Relaxed structures from a DFT study of an O vacancy near the interface of amorphous Al2O3 on amorphous InGaZnO4

They can include metastable forms and reference structures, such as a clean host or a free molecule. Learned potentials proposed many of the starting structures, and made any amorphous part.

A reaction's end (Al52Ga20H2In20O157Zn20, charge +2), relaxed in HSE06:
271
Lattice="11 0 0 0 11 0 0 0 25.6374" pbc="T T T"
O 7.539 9.607 0.103
O 0.486 9.986 0.15
Ga 8.377 3.931 0.281
Zn 6.839 0.349 0.427
In 2.645 3.973 0.504
Zn 3.665 0.581 0.621
In 9.484 9.573 0.598
O 5.769 7.274 0.705
In 3.637 7.564 1.048
O 5.847 3.297 1.148
Ga 5.713 5.364 1.073
O 1.431 7.745 1.131
O 9.101 5.516 1.227
O 3.87 5.467 1.31
In 0.117 6.135 1.273
O 3.423 9.765 1.442
O 3.1 2.214 1.62
O 9.072 2.854 1.595
Zn 10.992 2.859 1.596
O 0.412 0.949 1.699
Zn 1.563 9.64 1.827
O 5.636 0.415 1.964
H 8.383 7.562 2.062
O 1.034 4.358 2.17
Ga 5.86 2.128 2.514
O 9.02 10.371 2.499
H 8.483 8.118 2.564
O 6.398 5.563 2.905
Zn 8.392 5.404 3.015
Ga 10.529 0.186 3.119
O 4.419 7.83 3.136
In 4.638 9.976 3.132
Ga 2.927 1.984 3.406
Zn 8.877 2.682 3.508
O 0.531 6.534 3.495
O 0.639 9.71 3.568
O 7.186 1.856 3.753
O 4.671 2.63 3.877
O 3.197 0.253 3.999
Zn 5.044 4.617 4.011
Ga 1.277 4.808 3.956
O 6.355 9.469 4.154
In 6.222 7.418 4.263
O 10.051 1.355 4.424
O 1.669 2.851 4.396
O 9.245 4.351 4.367
O 3.15 5.054 4.449
In 7.772 10.937 4.441
Zn 3.384 6.919 4.455
Ga 0.634 8.04 4.48
Zn 1.969 10.316 5.052
O 7.96 6.855 5.155
O 2.399 8.385 5.184
Ga 5.654 2.288 5.552
Zn 0.03 2.685 5.649
O 6.143 4.107 5.58
O 0.807 4.789 5.822
O 4.925 6.827 5.933
O 8.959 10.079 5.888
O 6.625 0.836 6.042
In 8.251 4.922 6.05
O 10.824 8.048 6.085
In 2.693 3.829 6.272
O 4.05 2.143 6.542
O 1.002 10.605 6.727
In 8.753 8.151 6.762
Zn 0.3 6.274 6.923
O 9.67 2.439 7.133
In 3.776 8.099 7.072
In 9.953 0.323 7.227
Zn 2.651 0.804 7.195
O 1.387 2.422 7.192
O 4.082 10.183 7.252
Zn 5.571 5.261 7.356
O 9.421 6.151 7.452
O 1.816 7.382 7.742
Ga 0.809 8.981 7.697
O 7.385 4.382 7.847
O 6.979 8.703 7.778
In 6.376 10.738 7.763
O 3.895 4.386 7.857
Ga 4.316 2.653 8.514
O 10.125 8.895 8.505
O 8.322 0.32 8.553
O 5.98 1.851 8.626
In 7.993 2.502 8.579
In 0.182 2.99 8.823
O 3.279 1.06 9.087
Zn 8.499 5.467 9.093
O 4.19 8.241 9.129
O 5.792 6.048 9.205
Ga 3.832 10.114 9.198
O 10.852 0.924 9.297
O 1.908 9.623 9.251
In 6.274 8.073 9.649
O 9.405 3.77 9.668
Zn 2.135 7.604 9.73
O 5.626 10.359 9.803
Zn 1.56 0.368 10.02
O 1.573 3.9 10.009
Ga 9.911 7.953 10.12
O 8.238 7.075 10.214
O 4.401 3.41 10.309
Ga 4.619 5.271 10.372
In 9.295 0.217 10.542
Zn 5.963 1.272 10.544
O 0.365 6.919 10.454
O 7.87 1.744 10.713
O 3.124 6.376 10.824
Ga 2.772 2.997 11.16
O 9.686 9.362 11.326
O 2.012 1.386 11.556
In 1.143 5.326 11.639
In 9.09 3.053 11.762
O 3.344 9.353 11.805
O 5.379 5.914 12.002
Zn 7.456 6.386 12.023
Ga 4.186 7.503 11.989
O 5.863 8.46 11.999
O 5.158 1.218 12.264
O 10.907 3.692 12.315
O 10.054 1.028 12.448
Zn 4.953 10.32 12.411
O 2.784 4.182 12.533
O 8.078 4.673 12.478
Ga 0.848 1.257 12.951
Ga 9.773 8.938 13.138
O 8.262 7.808 13.264
Ga 2.253 9.125 13.308
Zn 4.305 4.853 13.444
O 0.515 8.293 13.428
O 3.223 7.388 13.519
Ga 5.939 2.03 13.678
O 0.565 5.631 13.664
O 7.808 2.219 13.755
Ga 6.652 8.489 13.813
O 1.488 10.777 13.843
O 5.857 3.831 14.008
Al 0.021 4.021 14.112
Al 7.702 4.118 14.107
O 6.23 10.243 14.081
O 0.771 2.406 14.341
O 9.502 10.03 14.587
Al 0.621 7.01 14.665
In 9.285 1.135 14.825
O 9.383 3.849 14.877
O 7.421 5.634 15.071
O 3.077 9.284 15.082
O 5.704 7.657 15.246
O 4.103 5.733 15.325
Al 3.612 7.556 15.326
O 5.322 1.498 15.376
O 10.174 7.304 15.611
Al 1.906 10.496 15.59
Al 6.173 10.982 15.691
O 3.043 3.424 15.772
O 1.952 6.811 15.755
Al 5.789 5.768 15.856
O 0.656 4.281 16.008
Al 1.367 2.541 16.063
Al 2.437 5.077 16.057
Al 8.611 6.556 16.061
Al 9.814 9.046 16.074
O 7.816 0.375 16.232
O 2.221 1.033 16.286
O 8.16 8.319 16.348
Al 4.583 2.819 16.387
O 0.459 9.729 16.354
O 10.481 1.917 16.509
Al 9.77 3.619 16.69
O 5.717 4.17 16.781
O 5.518 9.803 16.804
Al 6.496 8.277 16.948
O 8.918 5.21 17.202
O 8.046 2.881 17.259
O 3.939 7.72 17.27
O 6.644 6.451 17.382
Al 7.255 4.403 17.629
O 2.724 10.233 17.715
Al 7.889 1.22 17.785
O 2.5 5.246 17.826
Al 4.17 9.362 17.84
O 4.284 2.001 17.908
O 1.521 2.63 18.033
Al 2.632 1.113 18.121
Al 0.986 9.65 18.061
Al 2.705 6.92 18.292
O 10.318 3.581 18.499
O 1.366 8.013 18.543
O 10.179 9.158 18.521
O 6.473 0.598 18.635
Al 10.875 1.847 18.633
Al 1.147 4.353 18.636
O 6.723 8.555 18.723
O 0.845 0.26 18.831
O 9.307 0.887 18.771
O 0.126 5.81 18.885
Al 9.458 5.125 19.199
Al 7.212 6.853 19.156
O 7.469 4.825 19.337
O 8.95 6.908 19.316
Al 10.698 7.506 19.251
Al 5.119 1.594 19.452
O 4.548 9.416 19.624
Al 9.494 10.363 19.634
Al 6.379 10.046 19.78
O 3.332 0.971 19.866
O 3.471 6.798 19.89
O 1.893 4.298 20.322
O 0.461 1.978 20.446
O 6.014 2.881 20.433
O 5.971 6.467 20.375
O 8.004 10.211 20.48
Al 0.971 0.263 20.709
Al 4.85 7.836 20.706
Al 6.175 4.7 20.79
O 5.576 0.443 20.864
O 9.78 4.8 20.935
O 2.07 9.824 20.851
Al 3.749 10.553 20.886
Al 2.963 5.544 21.009
O 0.111 7.552 20.981
O 10.446 10.429 21.078
Al 1.315 3.07 21.459
O 6.185 8.873 21.467
O 4.392 4.67 21.618
Al 1.68 8.215 21.738
Al 6.628 1.75 21.797
Al 0.064 5.863 21.779
O 3.614 8.229 21.987
O 1.825 6.323 22.112
Al 7.613 9.679 22.107
O 8.321 2.41 22.267
O 7.235 4.921 22.307
Al 8.916 4.249 22.377
O 2.717 2.534 22.48
O 0.987 0.527 22.558
O 0.428 4.019 22.625
O 3.852 10.964 22.678
Al 10.641 10.266 22.848
Al 4.164 3.467 22.89
O 7.004 0.168 22.965
O 9.081 9.152 22.999
O 5.663 2.554 23.079
O 9.851 6.015 23.114
Al 2.502 0.924 23.252
O 0.777 8.869 23.257
Al 4.159 7.921 23.605
Al 5.346 10.838 23.607
Al 6.65 5.83 23.707
O 5.092 6.49 23.688
Al 9.33 7.535 23.766
Al 8.743 1.799 23.888
O 9.354 3.632 24.239
O 7.629 7.247 24.183
O 5.341 9.167 24.221
O 9.985 0.532 24.285
Al 0.152 4.015 24.323
O 4.108 3.586 24.663
O 2.849 8.014 24.742
O 2.256 0.67 24.926
O 5.178 0.902 25.023
Al 5.731 2.706 24.96
Al 1.102 8.399 24.982
O 7.512 2.039 25.147
O 6.813 4.754 25.158
Al 6.555 8.272 25.157
O 0.607 2.631 25.319
O 1.046 5.193 25.253
O 10.265 7.807 25.274
Al 0.574 0.823 25.459
